Relaxed structures: TiN(001) on SiO2(0001) (quartz structure)

The metal film is strained to fit the substrate, and the learned potential PET-MAD placed it. DFT then relaxed the substrate's upper half and the film's two nearest planes, with the rest of the film rigid.

The substrate's slab alone (90 O and 45 Si atoms), relaxed in r2SCAN+rVV10:
135
Lattice="-7.3092 4.2199 0 -2.4364 -12.6599 0 0 0 34.0622" pbc="T T F"
O -7.515 -8.72 5.5
O -2.642 -8.72 5.5
O -5.078 -4.5 5.5
O -7.515 -0.28 5.5
O -2.642 -0.28 5.5
O -5.462 -10.373 5.584
O -7.899 -6.153 5.584
O -3.026 -6.153 5.584
O -5.462 -1.933 5.584
O -0.59 -1.933 5.584
O -2.652 -11.983 5.731
O -5.089 -7.763 5.731
O -7.525 -3.543 5.731
O -2.652 -3.543 5.731
O -5.089 0.677 5.731
Si -6.052 -8.987 6.124
Si -8.489 -4.767 6.124
Si -3.616 -4.767 6.124
Si -6.052 -0.547 6.124
Si -1.179 -0.547 6.124
Si -8.427 -7.563 6.151
Si -3.554 -7.563 6.151
Si -5.991 -3.343 6.151
Si -1.118 -3.343 6.151
Si -3.554 0.877 6.151
O -6.196 -9.103 7.738
O -8.633 -4.883 7.738
O -3.76 -4.883 7.738
O -6.196 -0.663 7.738
O -1.324 -0.663 7.738
O -8.295 -7.615 7.778
O -3.422 -7.615 7.778
O -5.859 -3.395 7.778
O -0.986 -3.395 7.778
O -3.423 0.825 7.778
Si -7.375 -8.571 8.711
Si -2.503 -8.571 8.711
Si -4.939 -4.351 8.711
Si -7.375 -0.131 8.711
Si -2.503 -0.131 8.711
O -3.466 -9.734 9.27
O -5.902 -5.514 9.27
O -8.339 -1.294 9.27
O -3.466 -1.294 9.27
O -5.902 2.926 9.27
O -6.67 -7.883 9.984
O -1.797 -7.883 9.984
O -4.233 -3.663 9.984
O -6.67 0.557 9.984
O -1.797 0.557 9.984
Si -3.575 -10.738 10.525
Si -6.011 -6.518 10.525
Si -8.447 -2.298 10.525
Si -3.575 -2.298 10.525
Si -6.011 1.922 10.525
O -9.405 -6.737 11.128
O -4.532 -6.737 11.128
O -6.968 -2.517 11.128
O -2.095 -2.517 11.128
O -4.532 1.703 11.128
O -4.524 -10.173 11.707
O -6.96 -5.953 11.707
O -2.087 -5.953 11.707
O -4.524 -1.733 11.707
O -6.96 2.487 11.707
Si -6.004 -10.398 12.306
Si -8.44 -6.179 12.306
Si -3.567 -6.179 12.306
Si -6.004 -1.959 12.306
Si -1.131 -1.959 12.306
O -6.495 -8.99 12.927
O -8.932 -4.77 12.927
O -4.059 -4.77 12.927
O -6.495 -0.551 12.927
O -1.623 -0.55 12.927
O -8.433 -7.302 13.474
O -3.561 -7.302 13.473
O -5.997 -3.082 13.474
O -1.124 -3.082 13.474
O -3.561 1.138 13.474
Si -7.493 -8.458 14.089
Si -2.62 -8.458 14.089
Si -5.057 -4.238 14.089
Si -7.493 -0.018 14.089
Si -2.62 -0.018 14.089
O -3.468 -9.719 14.622
O -5.904 -5.5 14.622
O -8.341 -1.28 14.622
O -3.468 -1.28 14.622
O -5.905 2.94 14.622
O -6.703 -7.851 15.357
O -1.831 -7.851 15.357
O -4.267 -3.632 15.357
O -6.703 0.588 15.357
O -1.831 0.588 15.357
Si -3.726 -10.657 15.905
Si -6.163 -6.437 15.905
Si -1.29 -6.437 15.905
Si -3.726 -2.217 15.905
Si -6.163 2.003 15.905
O -2.44 -10.978 16.839
O -4.877 -6.758 16.839
O -7.313 -2.538 16.839
O -2.44 -2.538 16.839
O -4.877 1.682 16.839
O -4.77 -9.888 16.874
O -7.207 -5.668 16.874
O -2.334 -5.668 16.874
O -4.77 -1.448 16.874
O -7.207 2.772 16.874
Si -2.33 -11.058 18.464
Si -4.75 -9.71 18.487
Si -4.767 -6.838 18.464
Si -7.186 -5.491 18.487
Si -2.313 -5.491 18.487
Si -7.203 -2.618 18.464
Si -2.33 -2.618 18.464
Si -4.75 -1.271 18.487
Si -4.767 1.602 18.464
Si -7.186 2.949 18.487
O -9.046 -8.266 18.89
O -4.173 -8.266 18.89
O -6.61 -4.046 18.89
O -1.737 -4.046 18.89
O -4.173 0.174 18.89
O -6.246 -9.893 19.025
O -8.683 -5.673 19.025
O -3.81 -5.673 19.025
O -6.246 -1.453 19.025
O -1.374 -1.453 19.025
O -3.79 -10.845 19.113
O -6.226 -6.625 19.113
O -1.353 -6.625 19.113
O -3.79 -2.405 19.113
O -6.226 1.814 19.113

The strained film alone (48 N and 48 Ti atoms), relaxed in r2SCAN+rVV10:
96
Lattice="-7.3092 4.2199 0 -2.4364 -12.6599 0 0 0 34.0622" pbc="T T F"
N -5.399 -9.489 21.311
N -2.556 -8.785 21.311
N -9.053 -7.378 21.311
N -6.211 -6.675 21.311
N -3.368 -5.972 21.311
N -7.023 -3.862 21.311
N -4.18 -3.159 21.311
N -1.338 -2.455 21.311
N -7.835 -1.049 21.311
N -4.993 -0.345 21.311
N -2.15 0.358 21.311
N -5.805 2.468 21.311
Ti -3.571 -10.544 21.479
Ti -7.226 -8.434 21.479
Ti -4.383 -7.73 21.479
Ti -1.541 -7.027 21.479
Ti -8.038 -5.62 21.479
Ti -5.196 -4.917 21.479
Ti -2.353 -4.214 21.479
Ti -6.008 -2.104 21.479
Ti -3.165 -1.4 21.479
Ti -0.323 -0.697 21.479
Ti -6.82 0.71 21.479
Ti -3.977 1.413 21.479
N -3.571 -10.543 23.494
Ti -5.399 -9.488 23.5
Ti -2.556 -8.785 23.5
N -7.226 -8.433 23.494
N -4.383 -7.73 23.494
Ti -9.053 -7.378 23.5
N -1.541 -7.027 23.494
Ti -6.211 -6.675 23.5
Ti -3.368 -5.972 23.5
N -8.038 -5.62 23.494
N -5.196 -4.917 23.494
N -2.353 -4.214 23.494
Ti -7.023 -3.862 23.5
Ti -4.18 -3.158 23.5
Ti -1.338 -2.455 23.5
N -6.008 -2.104 23.494
N -3.165 -1.4 23.494
Ti -7.835 -1.049 23.5
N -0.323 -0.697 23.494
Ti -4.993 -0.345 23.5
Ti -2.15 0.358 23.5
N -6.82 0.71 23.494
N -3.977 1.413 23.494
Ti -5.805 2.468 23.5
Ti -3.572 -10.544 25.638
N -5.399 -9.489 25.638
N -2.557 -8.785 25.638
Ti -7.227 -8.434 25.638
Ti -4.384 -7.73 25.638
N -9.054 -7.379 25.638
Ti -1.542 -7.027 25.638
N -6.211 -6.675 25.638
N -3.369 -5.972 25.638
Ti -8.039 -5.62 25.638
Ti -5.196 -4.917 25.638
Ti -2.354 -4.214 25.638
N -7.024 -3.862 25.638
N -4.181 -3.159 25.638
N -1.339 -2.455 25.638
Ti -6.008 -2.104 25.638
Ti -3.166 -1.4 25.638
N -7.836 -1.049 25.638
Ti -0.323 -0.697 25.638
N -4.993 -0.345 25.638
N -2.151 0.358 25.638
Ti -6.82 0.71 25.638
Ti -3.978 1.413 25.638
N -5.805 2.468 25.638
N -3.572 -10.544 27.75
Ti -5.399 -9.489 27.75
Ti -2.557 -8.785 27.75
N -7.227 -8.434 27.75
N -4.384 -7.73 27.75
Ti -9.054 -7.379 27.75
N -1.542 -7.027 27.75
Ti -6.211 -6.675 27.75
Ti -3.369 -5.972 27.75
N -8.039 -5.62 27.75
N -5.196 -4.917 27.75
N -2.354 -4.214 27.75
Ti -7.024 -3.862 27.75
Ti -4.181 -3.159 27.75
Ti -1.339 -2.455 27.75
N -6.008 -2.104 27.75
N -3.166 -1.4 27.75
Ti -7.836 -1.049 27.75
N -0.323 -0.697 27.75
Ti -4.993 -0.345 27.75
Ti -2.151 0.358 27.75
N -6.82 0.71 27.75
N -3.978 1.413 27.75
Ti -5.805 2.468 27.75
